Relaxed structures: Pnma PbBr2(001) on R-3m MgB9N(0001)

2 cells of PbBr2(001) on 3 of MgB9N(0001), with [110] along [10-10]; the film is strained by +2.5% and +0.2% in the plane and −0.8% along its normal. The learned potential PET-MAD placed the film on the substrate, for up to three pairs of terminations. DFT then relaxed up to 6 Å on each side of the interface, with the rest of the substrate held and the rest of the film rigid, and the same atoms of each slab alone.

The interface (162 B, 32 Br, 18 Mg, 18 N and 16 Pb atoms), relaxed in r2SCAN+rVV10:
246
Lattice="0 9.4845 0 -8.2138 -4.7423 0 0 0 51.2" pbc="T T F"
Mg -5.502 0.011 6.544
Mg -0.026 0.011 6.544
Mg -2.764 4.754 6.544
B -4.669 -2.692 6.641
B -7.407 2.05 6.641
B -1.931 2.05 6.641
B -6.277 -2.692 6.653
B -8.213 0.655 6.654
B -2.737 0.655 6.654
B -3.539 2.05 6.653
B -5.475 5.397 6.654
B -0.801 6.793 6.653
B -7.343 -2.083 7.793
B -3.61 -2.085 7.792
B -2.738 -0.573 7.792
B -6.348 2.657 7.792
B -4.605 2.66 7.793
B -0.872 2.657 7.792
B -5.476 4.17 7.792
B 0 4.17 7.792
B -1.867 7.402 7.793
N -5.475 0 8.609
N 0.001 0 8.609
N -2.737 4.742 8.609
B -8.213 -3.254 8.88
B -6.764 -0.744 8.881
B -4.186 -0.744 8.879
B -1.288 -0.744 8.881
B -5.475 1.488 8.88
B -6.924 3.998 8.879
B -4.026 3.998 8.881
B -1.448 3.998 8.879
B -2.737 6.231 8.88
B -6.758 -2.422 9.492
B -4.191 -2.42 9.492
B -2.738 0.099 9.492
B -6.929 2.322 9.492
B -4.02 2.321 9.492
B -1.453 2.322 9.492
B -5.476 4.841 9.492
B 0 4.841 9.492
B -1.282 7.063 9.492
N -5.475 -3.162 9.84
N -8.213 1.581 9.84
N -2.737 1.581 9.84
B -8.213 -2.599 10.543
B -7.33 -1.071 10.543
B -3.62 -1.071 10.542
B -1.854 -1.071 10.543
B -5.475 2.143 10.543
B -6.358 3.671 10.542
B -4.592 3.672 10.543
B -0.882 3.671 10.542
B -2.737 6.886 10.543
B -6.347 -0.503 11.791
B -4.604 -0.503 11.791
B -0.871 -0.503 11.791
B -5.476 1.006 11.791
B 0 1.006 11.791
B -7.343 4.239 11.791
B -3.609 4.239 11.791
B -1.867 4.239 11.791
B -2.738 5.748 11.791
Mg -5.476 -3.161 11.933
Mg -2.738 1.581 11.933
Mg 0 6.323 11.933
Mg -2.738 -1.581 13.094
Mg -5.476 3.161 13.094
Mg 0 3.162 13.094
B -7.343 -4.239 13.236
B -5.476 -1.006 13.236
B -6.347 0.503 13.236
B -4.604 0.503 13.236
B -0.871 0.503 13.236
B -2.738 3.736 13.236
B -3.609 5.245 13.236
B -1.867 5.245 13.236
B 0 8.478 13.236
B -6.361 -3.673 14.49
B -5.476 -2.139 14.49
B -7.329 1.07 14.49
B -3.623 1.07 14.49
B -1.853 1.07 14.49
B -2.738 2.603 14.49
B -4.591 5.812 14.49
B -0.885 5.812 14.49
B 0 7.345 14.49
N -2.738 -1.581 15.179
N -5.476 3.161 15.179
N 0 3.162 15.179
B -6.931 -2.322 15.519
B -4.021 -2.322 15.519
B -2.738 -0.099 15.519
B -6.759 2.421 15.519
B -4.193 2.421 15.519
B -1.283 2.421 15.519
B -5.476 4.643 15.519
B 0 4.643 15.519
B -1.455 7.163 15.519
B -6.931 -4.001 16.162
B -5.476 -1.482 16.162
B -6.759 0.741 16.162
B -4.193 0.741 16.162
B -1.283 0.741 16.162
B -2.738 3.26 16.162
B -4.021 5.483 16.162
B -1.455 5.483 16.162
B 0 8.003 16.162
N -5.476 0 16.502
N 0 0 16.502
N -2.738 4.742 16.502
B -6.361 -2.65 17.191
B -4.591 -2.65 17.191
B -2.738 0.559 17.191
B -7.329 2.092 17.191
B -3.623 2.092 17.191
B -1.853 2.092 17.191
B -5.476 5.301 17.191
B 0 5.301 17.191
B -0.885 6.834 17.191
B -7.342 -2.084 18.446
B -3.609 -2.084 18.446
B -2.738 -0.575 18.446
B -6.347 2.658 18.446
B -4.604 2.658 18.446
B -0.871 2.658 18.446
B -5.476 4.168 18.446
B 0 4.168 18.446
B -1.867 7.401 18.446
Mg -5.476 0 18.587
Mg 0 0 18.587
Mg -2.738 4.742 18.587
Mg -5.476 -3.162 19.749
Mg -2.738 1.581 19.749
Mg 0 6.323 19.749
B -7.342 -1.078 19.89
B -3.609 -1.078 19.89
B -1.867 -1.078 19.89
B -5.476 2.155 19.89
B 0 2.155 19.89
B -6.347 3.665 19.89
B -4.604 3.665 19.89
B -0.871 3.665 19.89
B -2.738 6.898 19.89
B -8.212 -3.728 21.141
B -6.359 -0.512 21.139
B -0.883 -0.51 21.143
B -5.473 1.017 21.142
B -7.323 4.23 21.145
B -1.858 4.239 21.145
B -2.741 5.771 21.149
B -4.587 -0.512 21.152
B -3.625 4.233 21.151
N -5.479 -3.159 21.83
N -0.005 6.323 21.83
N -2.735 1.585 21.862
B -5.482 -1.677 22.173
B -6.934 0.838 22.155
B -4.019 0.833 22.198
B -1.453 0.837 22.184
B -8.207 3.061 22.162
B -2.729 3.072 22.195
B -6.752 5.576 22.17
B -4.198 5.588 22.171
B -1.293 5.59 22.172
B -8.204 -3.067 22.79
B -6.951 -0.831 22.807
B -4.029 -0.844 22.831
B -5.477 1.671 22.8
B -6.738 3.894 22.812
B -4.189 3.897 22.821
B -1.284 3.921 22.817
B -2.761 6.442 22.828
B -1.452 8.64 22.801
N -2.74 -1.566 23.142
N -5.466 3.146 23.122
N -0.009 3.159 23.099
B -6.383 0.524 23.848
B -8.191 3.685 23.835
B -5.507 -1.038 23.871
B -4.616 0.49 23.901
B -0.856 0.494 23.885
B -2.716 3.747 23.891
B -7.293 5.239 23.867
B -3.663 5.253 23.868
B -1.876 5.291 23.875
B -5.748 -2.342 24.846
B -7.352 1.396 24.858
B -4.916 5.58 24.905
B -0.924 6.209 24.855
B -3.543 1.122 25.015
B -1.929 1.123 25.042
B -2.73 2.537 25.073
Mg -0.146 2.665 25.09
Mg -2.424 -1.201 25.204
B -8.2 2.654 25.225
Mg -5.391 2.882 25.212
B -6.444 -3.699 25.331
Br -8.063 -0.337 26.958
Br -3.813 -2.166 27.199
Pb -2.842 3.703 27.327
Br -5.019 1.542 27.657
Pb -6.871 -3.205 27.923
Br -0.276 8.487 27.886
Br -1.528 2.116 29.396
Br -5.144 4.556 29.592
Pb -2.856 -0.884 29.693
Pb -6.942 1.903 29.847
Br -1.736 5.933 30.146
Br -5.944 -1.042 30.214
Br -8.142 4.591 31.946
Br -4.061 2.216 32.03
Pb -0.965 2.799 32.674
Pb -5.072 5.17 32.674
Br -3.386 -1.393 32.79
Br -7.493 0.978 32.79
Br -6.608 -2.233 34.253
Br -2.501 4.88 34.253
Pb -4.923 0.69 34.368
Pb -0.816 7.803 34.368
Br -1.848 1.276 35.055
Br -5.955 3.647 35.055
Br -8.007 0.091 36.736
Br -3.901 7.205 36.736
Pb -6.975 -2.868 37.424
Pb -2.868 4.245 37.424
Br -4.555 1.327 37.541
Br -0.448 8.441 37.541
Br -1.335 2.163 39.002
Br -5.442 4.534 39.002
Pb -3.016 -0.755 39.118
Pb -7.123 1.616 39.118
Br -6.094 -1.347 39.807
Br -1.987 5.767 39.807
Br -4.101 2.107 41.462
Br -8.208 4.478 41.462
Br -3.484 -1.569 42.284
Br -7.591 0.802 42.284
Pb -0.995 2.761 42.422
Pb -5.102 5.132 42.422
Pb -4.954 0.633 43.705
Pb -0.847 7.747 43.705
Br -6.69 -2.37 43.983
Br -2.583 4.743 43.983
Br -1.995 1.009 44.624
Br -6.101 3.38 44.624

The strained slab of Pnma PbBr2(001) alone (32 Br and 16 Pb atoms), relaxed in r2SCAN+rVV10:
48
Lattice="0 9.4845 0 -8.2138 -4.7423 0 0 0 30.72" pbc="T T F"
Br -8.209 -0.315 6.633
Br -4.103 6.798 6.633
Br -4.681 1.058 7.27
Br -0.574 8.172 7.27
Pb -7.059 -3.056 7.558
Pb -2.952 4.058 7.558
Pb -3.091 -0.925 8.828
Pb -7.198 1.446 8.828
Br -1.486 1.849 8.973
Br -5.593 4.22 8.973
Br -6.194 -1.568 9.798
Br -2.087 5.545 9.798
Br -4.032 2.182 11.501
Br -8.139 4.554 11.501
Pb -0.968 2.744 12.136
Pb -5.075 5.116 12.136
Br -3.39 -1.447 12.252
Br -7.497 0.924 12.252
Br -6.611 -2.287 13.716
Br -2.504 4.826 13.716
Pb -4.926 0.636 13.83
Pb -0.819 7.749 13.83
Br -1.851 1.222 14.517
Br -5.958 3.593 14.517
Br -8.011 0.037 16.199
Br -3.904 7.151 16.199
Pb -6.979 -2.922 16.887
Pb -2.872 4.191 16.887
Br -4.558 1.273 17.003
Br -0.452 8.387 17.003
Br -1.339 2.108 18.465
Br -5.446 4.48 18.465
Pb -3.02 -0.809 18.581
Pb -7.127 1.562 18.581
Br -6.097 -1.401 19.27
Br -1.99 5.712 19.27
Br -4.104 2.052 20.925
Br -8.211 4.423 20.925
Br -3.487 -1.624 21.747
Br -7.594 0.747 21.747
Pb -0.998 2.707 21.884
Pb -5.105 5.078 21.884
Pb -4.957 0.579 23.167
Pb -0.85 7.692 23.167
Br -6.693 -2.424 23.446
Br -2.586 4.689 23.446
Br -1.998 0.955 24.087
Br -6.105 3.326 24.087
